Relaxed structures from a DFT study of one Ne atom in densified amorphous SiO2

They can include metastable forms, forms that only their symmetry keeps from distorting, and reference structures, such as a clean host or a free molecule. Many lattices were held, and may come from another functional. Learned potentials proposed many of the starting structures, and made any amorphous part.

A cell of the film with one added Ne (1 Ne, 80 O and 40 Si atoms), relaxed in r2SCAN+rVV10:
121
Lattice="11.6234 0.0906 0.259 0.0904 11.5433 0.0613 0.2577 0.0602 11.6599" pbc="T T T"
Si 0.647 8.55 0.155
O 5.465 3.919 0.674
O 4.129 6.885 0.774
O 1.072 3.202 1.037
O 9.669 5.807 1.026
O 8.354 1.244 1.129
Si 3.593 0.432 1.282
O 6.852 9.194 1.27
O 4.835 1.468 1.448
O 0.506 7.577 1.429
Si 4.876 3.032 1.899
O 4.061 10.531 1.924
O 2.308 1.055 2.055
O 9.631 3.336 2.199
Si 1.928 2.619 2.282
O 3.348 3.43 2.304
Si 9.289 4.931 2.336
Si 9.108 1.829 2.44
Si 4.156 6.814 2.406
O 9.09 9.831 2.523
O 7.701 5.087 2.561
O 10.278 0.707 2.728
Si 7.459 9.662 2.696
O 2.618 6.43 2.781
Si 1.384 7.486 2.792
O 1.98 8.987 2.872
O 5.252 5.839 3.057
O 4.449 8.278 3.066
Si 3.466 9.566 3.056
O 5.812 3.335 3.189
O 6.891 11.068 3.358
Si 6.429 4.814 3.506
Si 10.011 10.795 3.462
O 1.072 2.718 3.641
O 10.091 5.525 3.594
O 8.072 1.799 3.713
O 7.073 8.518 3.78
O 0.469 7.026 4.007
O 11.295 10.102 4.118
Si 7.616 0.407 4.436
O 3.347 10.465 4.374
O 9.07 11.12 4.744
Si 10.768 6.386 4.77
O 0.805 0.416 5.007
O 6.958 4.953 5.024
Si 0.867 2.025 5.096
O 9.794 7.563 5.306
Si 6.465 8.66 5.267
Si 0.24 10.503 5.306
O 5.497 9.912 5.551
O 5.712 7.309 5.733
Si 4.156 10.785 5.715
O 4.275 0.828 5.754
O 1.189 9.306 5.803
O 6.982 0.508 5.903
O 2.123 2.398 6.024
O 11.161 2.725 6.035
O 11.115 5.383 5.987
O 3.264 7.85 6.333
O 7.719 8.88 6.258
O 4.493 3.33 6.432
O 8.93 3.946 6.495
Si 7.666 4.955 6.484
Si 3.569 2.012 6.593
Si 8.881 7.82 6.615
Si 10.535 4.053 6.71
O 10.799 10.767 6.755
Si 2.314 9.018 6.897
O 8.232 6.393 7.008
Si 4.655 7.319 6.963
O 3.255 10.343 6.999
O 4.314 5.827 7.404
Si 7.108 0.18 7.494
O 6.551 4.514 7.55
Si 4.952 4.374 7.578
O 9.69 8.567 7.8
Si 9.952 10.173 7.983
O 8.588 11.043 8.022
O 6.886 1.669 8.113
O 3.409 1.549 8.151
O 5.233 8.242 8.169
O 6.026 10.767 8.166
O 10.909 4.166 8.28
O 1.722 8.555 8.319
Ne 10.239 1.593 8.433
O 0.919 6.023 8.632
O 4.351 3.804 8.959
Si 5.476 9.555 9.106
Si 1.64 7.292 9.328
O 10.794 10.304 9.343
Si 3.875 2.345 9.483
Si 11.389 5.12 9.493
Si 6.73 2.043 9.679
O 4.032 9.973 9.715
O 3.134 7.049 9.933
O 6.959 3.591 10.021
O 1.457 11.079 10.035
O 5.206 1.662 10.129
O 10.083 5.891 10.085
O 6.562 9.213 10.289
O 7.895 1.217 10.374
O 0.493 4.16 10.397
O 5.313 5.694 10.436
O 2.662 2.602 10.509
O 0.643 7.662 10.537
Si 11.496 10.928 10.649
Si 2.857 10.504 10.686
O 10.502 0.674 11.025
Si 6.43 4.7 11.059
Si 3.904 6.18 11.072
Si 1.815 3.784 11.241
Si 9.139 6.329 11.334
O 8.734 7.906 11.255
O 3.423 0.193 11.424
Si 8.913 0.542 11.395
O 7.733 5.552 11.399
Si 7.743 9.189 11.421
O 8.658 10.514 11.354
O 2.835 5.024 11.454
O 2.394 9.279 11.668
O 11.47 9.922 11.948

A cell of the film with one added Ne (1 Ne, 80 O and 40 Si atoms), relaxed in r2SCAN+rVV10:
121
Lattice="11.6575 -0.2439 0.1905 -0.2482 11.7845 -0.1265 0.1936 -0.1264 11.6049" pbc="T T T"
O 1.234 5.712 0.187
O 7.49 7.855 0.248
O 2.855 9.886 0.231
Si 7.084 6.268 0.304
Si 1.671 10.959 0.279
O 4.492 2.821 0.377
Si 10.779 9.174 0.401
O 5.347 9.273 0.616
O 5.642 0.552 0.81
O 3.502 7.481 0.789
O 8.125 5.194 0.924
O -0.111 8.177 0.925
Si 9.703 4.906 0.995
Si 4.217 6.057 0.966
Si 3.855 9.01 1.124
O 10.171 3.369 1.274
O 5.795 6.186 1.306
O 9.864 9.884 1.538
Si 5.05 1.871 1.556
Si 1.593 5.387 1.742
O 1.435 11.257 1.83
O 0.017 1.485 2.03
O 1.011 3.914 2.047
O 3.201 5.279 1.979
O 10.19 5.907 2.178
Si 11.305 2.815 2.309
O 6.238 2.597 2.394
Si 11.221 7.118 2.478
O 3.863 1.544 2.615
O 0.931 6.558 2.681
O 3.721 9.274 2.723
Si 0.758 0.342 2.931
Si 10.025 9.783 3.163
Ne 7.667 7.302 3.403
O 10.558 8.25 3.466
O 10.666 3.078 3.743
O 11.107 10.878 3.683
Si 6.503 3.32 3.822
O 5.612 4.662 3.869
O 8.638 10.236 3.872
O 8.087 3.616 4.008
O 4.51 7.11 3.98
O 1.743 0.913 4.073
Si 3.273 1.437 4.132
Si 3.661 8.489 4.138
O 8.981 1.15 4.357
Si 9.331 2.722 4.545
O 2.096 8.175 4.505
Si 4.967 5.799 4.822
Si 8.216 11.506 4.811
O 3.202 2.848 4.9
O 6.848 -0.188 5.034
O 4.273 0.495 5.009
O 6.108 2.357 5.068
O 4.351 9.373 5.321
O 0.963 4.085 5.492
O 3.599 5.255 5.519
Si 5.748 0.87 5.594
Si 2.574 4.016 5.809
O 6.174 6.243 5.818
Si 1.248 8.061 5.88
O 9.83 3.132 6.019
O 11.338 7.354 6.01
O 8.879 6.178 6.171
O 8.912 11.295 6.244
Si 11.278 3.606 6.617
O 1.482 9.517 6.58
Si 7.394 6.193 6.872
Si 10.306 6.448 6.916
O 1.941 6.97 6.874
Si 4.803 9.336 6.872
O 6.386 9.602 7.09
O 5.785 0.876 7.217
O 11 5.045 7.275
O 2.635 3.752 7.408
O 4.402 7.866 7.456
O 11.581 2.454 7.684
O 7.119 4.908 7.818
O 7.475 7.472 7.825
O 4.182 10.546 7.762
Si 9.098 11.387 7.834
Si 3.006 7.295 8.067
Si 1.424 9.671 8.202
O 10.889 -0.022 8.334
Si 7.284 8.98 8.297
O 9.988 7.113 8.369
O 8.589 9.951 8.436
Si 5.077 0.144 8.48
O 8.477 0.859 8.547
O 11.555 9.099 8.745
O 1.749 11.118 8.712
O 3.205 5.903 8.847
Si 11.425 1.423 8.9
Si 2.479 4.428 8.859
O 2.413 8.567 8.888
O 3.861 1.073 9.002
Si 7.094 4.396 9.343
O 1.21 1.658 9.4
O 0.959 4.627 9.386
O 8.363 3.418 9.515
Si 10.879 7.858 9.478
Si 2.433 0.654 9.618
O 5.784 3.489 9.662
O 6.538 8.841 9.73
O 6.05 -0.1 9.764
Si 8.754 1.885 9.794
O 0.388 7.115 9.824
O 3.168 3.425 9.918
O 10.356 1.888 10.033
O 7.095 5.653 10.37
Si 0.433 5.662 10.514
Si 4.55 3.644 10.697
O 10.096 8.472 10.767
O 7.893 1.334 11.049
Si 6.851 0.097 11.183
O 2.578 0.363 11.203
O 10.566 5.143 11.171
O 4.443 5.174 11.166
Si 6.858 9.035 11.31
O 0.467 10.285 11.254
O 7.476 10.542 11.403

A cell of the film with one added Ne (1 Ne, 80 O and 40 Si atoms), relaxed in r2SCAN+rVV10:
121
Lattice="11.6575 -0.2439 0.1905 -0.2482 11.7845 -0.1265 0.1936 -0.1264 11.6049" pbc="T T T"
O 1.235 5.712 0.189
O 7.495 7.855 0.25
O 2.863 9.887 0.225
Si 7.09 6.267 0.302
Si 1.677 10.957 0.277
O 4.5 2.824 0.377
Si 10.783 9.175 0.399
O 5.355 9.276 0.626
O 5.638 0.548 0.803
O 3.509 7.483 0.783
O 8.13 5.191 0.922
O -0.107 8.179 0.925
Si 9.708 4.908 0.998
Si 4.223 6.059 0.966
Si 3.859 9.012 1.123
O 10.182 3.374 1.28
O 5.801 6.185 1.306
O 9.864 9.883 1.532
Si 5.054 1.868 1.553
Ne 8.874 0.69 1.724
Si 1.596 5.393 1.745
O 1.443 11.25 1.83
O 0.042 1.49 2.021
O 3.205 5.284 1.979
O 1.014 3.923 2.062
O 10.191 5.912 2.18
Si 11.314 2.815 2.315
O 6.248 2.586 2.391
Si 11.222 7.122 2.479
O 3.866 1.547 2.613
O 0.934 6.565 2.682
O 3.717 9.273 2.721
Si 0.767 0.342 2.926
Si 10.024 9.788 3.157
O 10.555 8.255 3.464
O 10.67 3.052 3.749
O 11.105 10.885 3.673
Si 6.509 3.312 3.818
O 5.615 4.652 3.863
O 8.636 10.242 3.863
O 8.093 3.608 4.006
O 4.505 7.102 3.967
O 1.749 0.909 4.073
Si 3.278 1.436 4.131
Si 3.661 8.483 4.134
O 8.985 1.15 4.423
O 2.096 8.174 4.506
Si 9.335 2.723 4.562
Si 4.973 5.796 4.811
Si 8.218 11.492 4.829
O 3.206 2.843 4.905
O 6.602 11.586 4.92
O 4.278 0.489 5.001
O 6.114 2.349 5.064
O 4.358 9.362 5.316
O 0.97 4.087 5.497
O 3.61 5.251 5.521
Si 5.75 0.865 5.593
Si 2.582 4.014 5.812
O 6.187 6.255 5.793
Si 1.25 8.062 5.881
O 9.835 3.164 6.027
O 11.339 7.357 6.014
O 8.886 6.169 6.174
O 8.919 11.238 6.252
Si 11.288 3.614 6.627
O 1.486 9.519 6.58
Si 7.395 6.2 6.861
Si 10.31 6.448 6.921
O 1.945 6.971 6.874
Si 4.798 9.336 6.87
O 6.377 9.615 7.106
O 5.775 0.879 7.215
O 11.019 5.054 7.288
O 2.64 3.753 7.412
O 4.404 7.866 7.459
O 11.58 2.452 7.686
O 4.159 10.549 7.742
O 7.095 4.923 7.809
O 7.478 7.483 7.807
Si 9.098 11.373 7.839
Si 3.007 7.297 8.07
Si 1.424 9.672 8.201
O 10.886 -0.026 8.34
Si 7.277 8.98 8.304
O 9.985 7.112 8.373
Si 5.058 0.141 8.469
O 8.473 0.858 8.518
O 8.581 9.951 8.463
O 11.555 9.095 8.739
O 1.738 11.12 8.717
Si 11.416 1.422 8.904
Si 2.481 4.428 8.863
O 3.204 5.905 8.851
O 2.414 8.569 8.889
O 3.847 1.076 8.992
Si 7.087 4.404 9.332
O 1.197 1.659 9.415
O 0.96 4.625 9.389
O 8.359 3.424 9.479
Si 10.88 7.856 9.478
Si 2.423 0.657 9.62
O 5.781 3.493 9.657
O 6.529 8.821 9.734
O 6.025 -0.12 9.753
Si 8.737 1.889 9.764
O 0.39 7.114 9.823
O 3.167 3.425 9.924
O 10.335 1.887 10.026
O 7.1 5.654 10.367
Si 0.435 5.662 10.515
Si 4.552 3.646 10.697
O 10.099 8.473 10.766
O 7.853 1.345 11.005
Si 6.834 0.094 11.164
O 2.582 0.364 11.204
O 10.568 5.144 11.172
O 4.448 5.175 11.166
Si 6.859 9.033 11.31
O 0.471 10.286 11.252
O 7.47 10.545 11.383

A cell of the film with one added Ne (1 Ne, 80 O and 40 Si atoms), relaxed in r2SCAN+rVV10:
121
Lattice="11.6575 -0.2439 0.1905 -0.2482 11.7845 -0.1265 0.1936 -0.1264 11.6049" pbc="T T T"
O 1.227 5.705 0.185
O 2.859 9.899 0.223
Si 7.081 6.265 0.301
O 7.489 7.851 0.252
Si 1.663 10.96 0.291
O 4.522 2.833 0.363
Si 10.774 9.178 0.404
O 5.345 9.271 0.613
O 5.642 0.548 0.798
O 3.495 7.484 0.78
O 8.12 5.189 0.92
O -0.114 8.181 0.927
Si 9.698 4.901 0.993
Si 4.209 6.059 0.956
Si 3.851 9.013 1.116
O 10.162 3.364 1.279
O 5.787 6.183 1.299
Si 5.06 1.872 1.541
O 9.857 9.889 1.539
Si 1.585 5.383 1.74
O 1.416 11.215 1.848
O 0.012 1.473 2.002
O 1.004 3.909 2.046
O 3.195 5.279 1.971
O 10.185 5.908 2.172
Si 11.301 2.803 2.303
O 6.243 2.587 2.396
Si 11.216 7.118 2.477
O 3.858 1.551 2.584
O 0.925 6.555 2.68
O 3.716 9.271 2.716
Si 0.744 0.336 2.92
Si 10.014 9.784 3.165
O 10.547 8.25 3.464
O 10.67 3.048 3.743
O 11.088 10.887 3.69
Si 6.504 3.317 3.82
O 5.609 4.657 3.863
O 8.624 10.232 3.872
O 1.737 0.935 4.036
O 8.089 3.614 4.006
O 4.494 7.106 3.981
Si 3.271 1.447 4.1
Si 3.656 8.493 4.135
O 8.969 1.146 4.367
Si 9.329 2.717 4.546
O 2.089 8.201 4.513
Si 4.967 5.797 4.818
Si 8.206 11.5 4.815
O 3.205 2.856 4.873
O 6.839 -0.192 5.041
O 4.269 0.501 4.974
O 6.109 2.357 5.07
O 4.357 9.376 5.313
O 0.964 4.076 5.495
O 3.607 5.248 5.531
Si 5.735 0.87 5.586
Si 2.578 4.007 5.804
O 6.184 6.247 5.8
Si 1.256 8.08 5.897
O 9.831 3.14 6.017
O 11.342 7.389 6.029
O 8.887 6.195 6.16
O 8.909 11.283 6.243
Si 11.276 3.612 6.62
O 1.52 9.523 6.62
Ne 1.925 0.785 6.687
Si 7.4 6.202 6.858
Si 10.309 6.464 6.916
O 1.946 6.967 6.868
Si 4.797 9.336 6.868
O 6.377 9.617 7.1
O 5.749 0.875 7.21
O 11.007 5.06 7.263
O 2.636 3.723 7.401
O 4.406 7.861 7.443
O 11.564 2.47 7.702
O 7.133 4.918 7.806
O 7.471 7.484 7.808
O 4.161 10.54 7.757
Si 9.097 11.386 7.831
Si 3.019 7.274 8.059
Si 1.448 9.645 8.247
O 10.889 -0.023 8.328
Si 7.28 8.985 8.297
O 9.978 7.113 8.374
O 8.586 9.955 8.441
Si 5.064 0.134 8.48
O 8.479 0.864 8.536
O 11.567 9.082 8.749
Si 2.483 4.407 8.85
O 3.223 5.873 8.821
O 1.773 11.062 8.835
Si 11.421 1.421 8.904
O 2.428 8.522 8.912
O 3.856 1.056 9.032
Si 7.098 4.404 9.33
O 1.209 1.638 9.395
O 0.964 4.621 9.379
O 8.362 3.419 9.509
Si 10.873 7.851 9.483
O 5.78 3.504 9.637
Si 2.431 0.647 9.665
O 6.539 8.831 9.731
O 6.056 -0.115 9.751
Si 8.752 1.885 9.788
O 0.376 7.102 9.826
O 3.168 3.412 9.918
O 10.352 1.879 10.04
O 7.097 5.655 10.364
Si 0.43 5.649 10.51
Si 4.556 3.65 10.684
O 10.092 8.474 10.77
O 7.887 1.331 11.039
Si 6.852 0.089 11.173
O 10.562 5.124 11.166
O 4.436 5.179 11.154
O 2.559 0.399 11.26
Si 6.858 9.03 11.31
O 0.461 10.289 11.259
O 7.477 10.537 11.399

A cell of the film with one added Ne (1 Ne, 80 O and 40 Si atoms), relaxed in r2SCAN+rVV10:
121
Lattice="11.6575 -0.2439 0.1905 -0.2482 11.7845 -0.1265 0.1936 -0.1264 11.6049" pbc="T T T"
O 1.231 5.705 0.185
O 7.465 7.856 0.24
O 2.783 9.844 0.216
Si 7.074 6.266 0.301
Si 1.641 10.958 0.284
O 4.494 2.821 0.379
Si 10.751 9.181 0.412
O 5.276 9.24 0.514
O 5.63 0.551 0.802
O 3.462 7.447 0.792
O 8.122 5.197 0.918
O -0.118 8.192 0.929
Si 9.7 4.902 0.991
Si 4.211 6.042 0.969
Si 3.809 8.983 1.091
O 10.164 3.365 1.279
O 5.787 6.187 1.31
Si 5.048 1.868 1.556
O 9.831 9.874 1.558
Si 1.591 5.38 1.739
O 1.445 11.266 1.837
O 1.009 3.907 2.04
O 3.2 5.255 1.981
O 0.011 1.484 2.058
O 10.188 5.909 2.168
Si 11.301 2.816 2.316
O 6.242 2.584 2.397
Si 11.22 7.117 2.476
O 3.863 1.542 2.617
Ne 6.267 10.473 2.638
O 0.93 6.554 2.675
O 3.71 9.256 2.693
Si 0.765 0.339 2.946
Si 10.025 9.775 3.181
O 10.554 8.239 3.473
O 10.67 3.106 3.748
O 11.121 10.862 3.687
Si 6.507 3.324 3.816
O 5.609 4.661 3.848
O 8.657 10.238 3.918
O 8.091 3.622 4.004
O 4.508 7.109 3.974
O 1.756 0.9 4.089
Si 3.286 1.431 4.139
Si 3.658 8.489 4.12
O 9.003 1.159 4.35
Si 9.337 2.735 4.546
O 2.094 8.181 4.499
Si 4.969 5.796 4.809
Si 8.25 11.525 4.839
O 3.21 2.841 4.906
O 4.303 0.499 5.008
O 6.889 -0.155 5.106
O 6.116 2.378 5.077
O 4.354 9.382 5.295
O 0.968 4.076 5.498
O 3.604 5.251 5.512
Si 5.765 0.896 5.617
Si 2.58 4.012 5.81
O 6.187 6.231 5.798
Si 1.25 8.063 5.877
O 9.834 3.135 6.025
O 11.342 7.352 6.014
O 8.892 6.158 6.168
O 8.978 11.329 6.256
Si 11.283 3.601 6.626
O 1.479 9.518 6.581
Si 4.808 9.348 6.848
Si 7.402 6.183 6.857
Si 10.313 6.442 6.92
O 1.951 6.971 6.864
O 6.394 9.608 7.063
O 5.777 0.919 7.238
O 11.014 5.043 7.284
O 2.644 3.753 7.409
O 4.407 7.879 7.435
O 11.579 2.447 7.693
O 4.191 10.561 7.738
O 7.119 4.909 7.815
O 7.486 7.476 7.79
Si 9.121 11.39 7.849
Si 3.018 7.3 8.055
Si 1.425 9.669 8.203
Si 7.293 8.981 8.265
O 10.905 -0.027 8.378
O 9.991 7.111 8.371
O 8.599 9.948 8.418
Si 5.075 0.153 8.482
O 8.489 0.855 8.559
O 1.752 11.115 8.718
O 3.219 5.908 8.837
O 11.558 9.098 8.756
Si 11.43 1.429 8.922
Si 2.488 4.435 8.857
O 2.42 8.566 8.881
O 3.859 1.073 9.018
Si 7.09 4.393 9.34
O 1.215 1.663 9.419
O 0.966 4.636 9.377
O 8.357 3.414 9.519
Si 10.875 7.857 9.485
Si 2.431 0.65 9.629
O 5.781 3.483 9.656
O 6.545 8.836 9.693
O 6.051 -0.105 9.761
Si 8.756 1.884 9.805
O 0.385 7.118 9.834
O 3.167 3.43 9.919
O 10.357 1.902 10.048
O 7.087 5.65 10.367
Si 0.433 5.66 10.512
Si 4.551 3.639 10.695
O 10.083 8.471 10.77
O 7.895 1.322 11.056
Si 6.845 0.09 11.183
O 2.576 0.354 11.212
O 10.565 5.131 11.165
O 4.451 5.168 11.165
Si 6.83 9.022 11.277
O 0.417 10.321 11.273
O 7.45 10.525 11.406

A cell of the film with one added Ne (1 Ne, 80 O and 40 Si atoms), relaxed in r2SCAN+rVV10:
121
Lattice="11.6575 -0.2439 0.1905 -0.2482 11.7845 -0.1265 0.1936 -0.1264 11.6049" pbc="T T T"
O 1.243 5.726 0.182
O 7.48 7.87 0.226
O 2.831 9.869 0.246
Si 7.077 6.285 0.293
Si 1.688 10.982 0.263
O 4.537 2.812 0.356
Si 10.79 9.21 0.385
O 5.332 9.279 0.62
O 5.655 0.544 0.805
O 3.501 7.466 0.755
O 8.129 5.234 0.922
O -0.077 8.228 0.912
Si 9.706 4.971 0.992
Si 4.223 6.051 0.961
Si 3.84 8.99 1.123
O 10.155 3.435 1.278
O 5.797 6.199 1.304
Si 5.094 1.879 1.542
O 9.863 9.908 1.518
Si 1.599 5.412 1.739
O 1.467 11.34 1.804
O 3.205 5.285 1.983
O 11.655 1.282 2.078
O 1 3.95 2.051
O 10.191 5.984 2.167
Si 11.296 2.847 2.273
O 6.298 2.601 2.363
Si 11.248 7.174 2.467
O 3.904 1.601 2.605
O 0.944 6.595 2.664
O 3.686 9.214 2.726
Si 0.75 0.445 2.848
Si 10.05 9.84 3.141
O 10.621 8.322 3.462
O 11.103 10.983 3.618
O 10.687 3.014 3.733
Si 6.54 3.304 3.804
O 5.638 4.637 3.869
O 4.603 7.09 3.938
O 8.658 10.242 3.866
O 1.697 1.133 3.96
O 8.117 3.616 4.014
Si 3.266 1.522 4.1
Si 3.697 8.421 4.14
O 8.955 1.143 4.371
Ne 1.941 10.534 4.393
Si 9.349 2.704 4.546
O 2.18 7.985 4.571
Si 5.014 5.788 4.813
Si 8.188 11.494 4.803
O 3.245 2.905 4.912
O 6.566 11.563 4.857
O 4.228 0.527 4.977
O 6.126 2.326 5.028
O 4.366 9.343 5.306
Si 5.724 0.849 5.549
O 0.987 4.125 5.505
O 3.631 5.299 5.524
Si 2.6 4.063 5.821
O 6.214 6.242 5.809
Si 1.293 7.947 5.92
O 9.864 3.122 6.012
O 11.377 7.28 6.005
O 8.902 6.171 6.175
O 8.861 11.28 6.247
Si 11.304 3.597 6.623
O 1.533 9.412 6.6
Si 7.419 6.189 6.876
Si 10.325 6.419 6.93
Si 4.808 9.309 6.86
O 1.929 6.883 6.976
O 6.393 9.568 7.072
O 5.79 0.847 7.171
O 10.99 5.01 7.321
O 2.664 3.785 7.416
O 4.396 7.844 7.448
O 11.624 2.428 7.665
O 4.196 10.526 7.747
O 7.136 4.9 7.811
O 7.495 7.458 7.845
Si 9.077 11.385 7.831
Si 3.029 7.273 8.12
Si 1.458 9.639 8.209
O 10.874 -0.03 8.315
Si 7.279 8.969 8.298
Si 5.084 0.136 8.446
O 10.01 7.119 8.365
O 8.574 9.954 8.449
O 8.47 0.866 8.542
O 11.581 9.103 8.747
O 1.769 11.109 8.661
O 3.863 1.077 8.935
Si 11.43 1.406 8.886
Si 2.498 4.429 8.88
O 3.249 5.893 8.915
O 2.448 8.558 8.931
Si 7.097 4.397 9.337
O 1.208 1.628 9.401
O 0.972 4.631 9.391
O 8.368 3.425 9.525
Si 10.896 7.864 9.475
Si 2.451 0.643 9.576
O 5.782 3.49 9.631
O 6.046 -0.085 9.744
O 6.504 8.842 9.718
Si 8.759 1.889 9.788
O 0.409 7.126 9.817
O 3.17 3.403 9.928
O 10.363 1.891 10.011
O 7.087 5.653 10.364
Si 0.445 5.676 10.509
Si 4.564 3.632 10.685
O 10.111 8.486 10.759
O 7.897 1.334 11.041
Si 6.851 0.1 11.165
O 2.643 0.346 11.154
O 4.458 5.153 11.172
O 10.571 5.183 11.163
O 0.468 10.338 11.245
Si 6.833 9.041 11.298
O 7.467 10.539 11.379

A cell of the film with one added Ne (1 Ne, 80 O and 40 Si atoms), relaxed in r2SCAN+rVV10:
121
Lattice="11.7493 -0.0662 -0.1625 -0.0661 11.8733 -0.0341 -0.1629 -0.0379 11.2884" pbc="T T T"
O 8.036 5.264 -0.062
O 3.205 7.346 0.049
Si 2 6.29 0.248
O 0.623 7.16 0.346
O 2.303 9.864 0.372
Si 9.547 4.989 0.507
Si 3.488 8.811 0.638
Si 10.332 10.566 0.64
O 0.088 11.155 0.581
O 6.836 7.458 0.671
O 10.384 8.945 0.781
O 6.176 1.747 0.924
O 2.16 1.246 1.111
O 10.128 6.325 1.204
Si 11.159 7.567 1.163
O 6.178 11.071 1.231
O 2.193 5.334 1.543
O 9.368 3.809 1.569
O 9.869 11.436 1.936
Si 5.982 0.58 2.081
O 3.594 8.535 2.25
Si 6.885 7.517 2.279
O 11.678 1.609 2.413
Si 1.54 1.625 2.544
O 4.473 4.317 2.471
O 4.502 0.876 2.676
O 6.051 8.836 2.742
Si 2.871 4.507 2.762
O 8.396 7.768 2.813
O 0.088 7.956 2.752
O 6.289 6.153 2.911
Si 10.402 0.768 2.973
O 2.147 3.068 2.962
Si 8.792 3.384 3.01
O 9.153 1.803 3.142
O 7.176 3.674 3.067
Si 5.861 4.633 3.282
Si 4.584 9.021 3.436
O 6.828 0.32 3.455
O 2.043 0.378 3.454
Si 3.608 0.154 3.817
O 4.027 10.49 3.82
O 8.412 10.175 3.951
O 9.629 4.248 4.112
O 2.575 5.368 4.112
Si 8.673 8.596 4.183
Si -0.009 8.247 4.322
O 10.88 0.202 4.429
O 10.2 8.369 4.631
Si 7.332 11.206 4.574
O 0.935 9.513 4.748
O 5.358 4.449 4.807
O 4.842 8.217 4.843
O 0.586 6.967 5.078
O 3.681 0.872 5.273
O 0.421 4.44 5.302
Si 1.49 5.649 5.277
O 7.566 8.065 5.259
Si 10.618 4.009 5.382
O 6.254 10.308 5.426
O 8.113 0.239 5.703
O 10.585 2.449 5.7
Si 6.14 8.705 5.742
Si 11.223 0.986 5.821
O 7.52 4.515 6.164
O 1.069 1.216 6.267
Si 5.907 4.415 6.308
Si 1.553 9.617 6.252
Si 2.602 0.687 6.488
O 2.636 8.45 6.523
O 2.328 10.97 6.615
O 10.052 4.838 6.658
O 2.267 5.873 6.683
O 10.346 0.322 7.033
Si 8.723 0.543 7.145
O 5.32 3.135 7.114
O 5.504 5.741 7.101
Si 8.572 5.087 7.246
O 0.273 9.388 7.23
O 5.952 8.305 7.3
O 8.15 2.033 7.428
O 8.418 6.664 7.586
Si 2.585 7.203 7.556
O 3.337 1.412 7.735
Ne 4.809 10.766 7.845
Si 5.457 6.976 8.113
Si 4.19 2.717 8.209
O 3.118 3.948 8.305
O 8.772 9.235 8.385
O 8.063 11.609 8.381
O 3.904 7.148 8.457
O 10.695 7.514 8.541
O 8.226 4.309 8.641
Si 9.113 7.684 8.63
Si 0.223 8.538 8.607
O 1.45 7.512 8.654
Si 8.316 2.705 8.881
O 0.4 3.677 8.948
O 9.833 2.341 9.263
Si 1.945 3.945 9.414
Si 8.278 10.394 9.409
O 6.221 6.643 9.495
O 4.913 2.508 9.652
O 0.291 9.606 9.799
Si 11.04 3.155 9.903
O 7.378 2.108 10.043
O 1.611 0.088 10.106
O 8.634 7.383 10.139
O 6.924 9.904 10.157
O 5.457 0.085 10.252
O 2.383 2.664 10.309
O 1.904 5.298 10.252
Si 5.92 1.622 10.562
O 9.278 10.829 10.607
O 10.458 4.452 10.683
Si 7.302 6.653 10.691
Si 1.027 10.604 10.814
Si 1.48 1.494 10.924
O -0.007 2.131 11.03
Si 5.711 10.56 10.998
O 4.582 9.421 11.135

A cell of the film with one added Ne (1 Ne, 80 O and 40 Si atoms), relaxed in r2SCAN+rVV10:
121
Lattice="11.7493 -0.0662 -0.1625 -0.0661 11.8733 -0.0341 -0.1629 -0.0379 11.2884" pbc="T T T"
O 8.005 5.267 -0.087
O 3.182 7.371 0.012
Si 2.007 6.291 0.24
O 0.615 7.13 0.382
O 2.317 9.892 0.393
Si 9.506 4.993 0.502
Si 3.491 8.817 0.626
Si 10.332 10.571 0.629
O 0.088 11.16 0.571
O 6.872 7.484 0.686
O 10.388 8.951 0.77
O 6.169 1.739 0.905
O 2.16 1.226 1.102
O 10.07 6.35 1.173
Si 11.134 7.563 1.166
O 6.161 11.068 1.212
O 2.284 5.333 1.513
O 9.31 3.832 1.583
O 9.87 11.44 1.927
Si 5.977 0.576 2.064
O 3.618 8.519 2.233
Si 6.908 7.522 2.294
O 11.686 1.611 2.413
Si 1.549 1.616 2.535
O 4.502 4.297 2.486
Ne -0.015 4.717 2.63
O 4.501 0.878 2.666
Si 2.901 4.495 2.752
O 0.034 7.94 2.771
O 6.069 8.84 2.753
O 2.175 3.055 2.939
O 6.313 6.149 2.906
O 8.411 7.768 2.852
Si 10.409 0.766 2.968
Si 8.784 3.379 3.033
O 9.162 1.801 3.14
O 7.17 3.655 3.117
Si 5.873 4.638 3.304
O 6.831 0.315 3.433
O 2.044 0.37 3.449
Si 4.593 9.02 3.427
Si 3.611 0.152 3.806
O 4.027 10.487 3.798
O 8.415 10.179 3.968
O 9.627 4.229 4.141
O 2.562 5.352 4.095
Si 8.674 8.604 4.22
Si -0.021 8.235 4.342
O 10.886 0.191 4.421
Si 7.328 11.217 4.569
O 10.198 8.373 4.683
O 5.349 4.498 4.825
O 4.841 8.227 4.842
O 0.939 9.496 4.75
O 0.58 6.946 5.081
O 3.689 0.875 5.259
O 0.428 4.42 5.337
Si 1.493 5.632 5.275
O 7.555 8.087 5.292
Si 10.623 3.99 5.407
O 6.241 10.333 5.427
O 8.106 0.26 5.691
O 10.601 2.428 5.715
Si 11.231 0.96 5.821
Si 6.124 8.733 5.753
O 7.521 4.517 6.168
Si 1.577 9.609 6.247
O 1.077 1.168 6.273
Si 5.907 4.442 6.321
Si 2.623 0.668 6.481
O 2.641 8.426 6.511
O 2.39 10.944 6.601
O 10.054 4.821 6.678
O 2.289 5.855 6.669
O 10.341 0.297 7.025
Si 8.722 0.544 7.134
O 5.312 3.162 7.12
O 5.533 5.773 7.118
O 0.302 9.414 7.24
Si 8.571 5.084 7.253
O 5.915 8.353 7.315
O 8.164 2.039 7.419
Si 2.585 7.184 7.548
O 8.419 6.663 7.586
O 3.353 1.401 7.725
Si 5.449 7.009 8.125
Si 4.181 2.721 8.205
O 3.093 3.937 8.298
O 8.765 9.24 8.371
O 8.055 11.613 8.368
O 3.893 7.138 8.464
O 10.695 7.531 8.523
O 8.222 4.306 8.646
O 1.436 7.487 8.631
Si 9.113 7.691 8.62
Si 0.233 8.54 8.601
Si 8.312 2.701 8.878
O 0.38 3.671 8.959
O 9.822 2.329 9.278
Si 1.927 3.943 9.414
Si 8.277 10.4 9.396
O 6.213 6.697 9.509
O 4.897 2.512 9.65
O 0.32 9.582 9.814
Si 11.025 3.148 9.918
O 7.364 2.098 10.025
O 1.604 0.088 10.093
O 8.642 7.391 10.131
O 6.929 9.907 10.149
O 5.446 0.077 10.22
O 1.887 5.303 10.24
O 2.371 2.667 10.313
Si 5.906 1.615 10.544
O 9.282 10.834 10.592
O 10.436 4.438 10.705
Si 7.305 6.678 10.692
Si 1.036 10.606 10.817
Si 1.473 1.49 10.92
O -0.013 2.127 11.043
Si 5.705 10.558 10.977
O 4.583 9.413 11.109
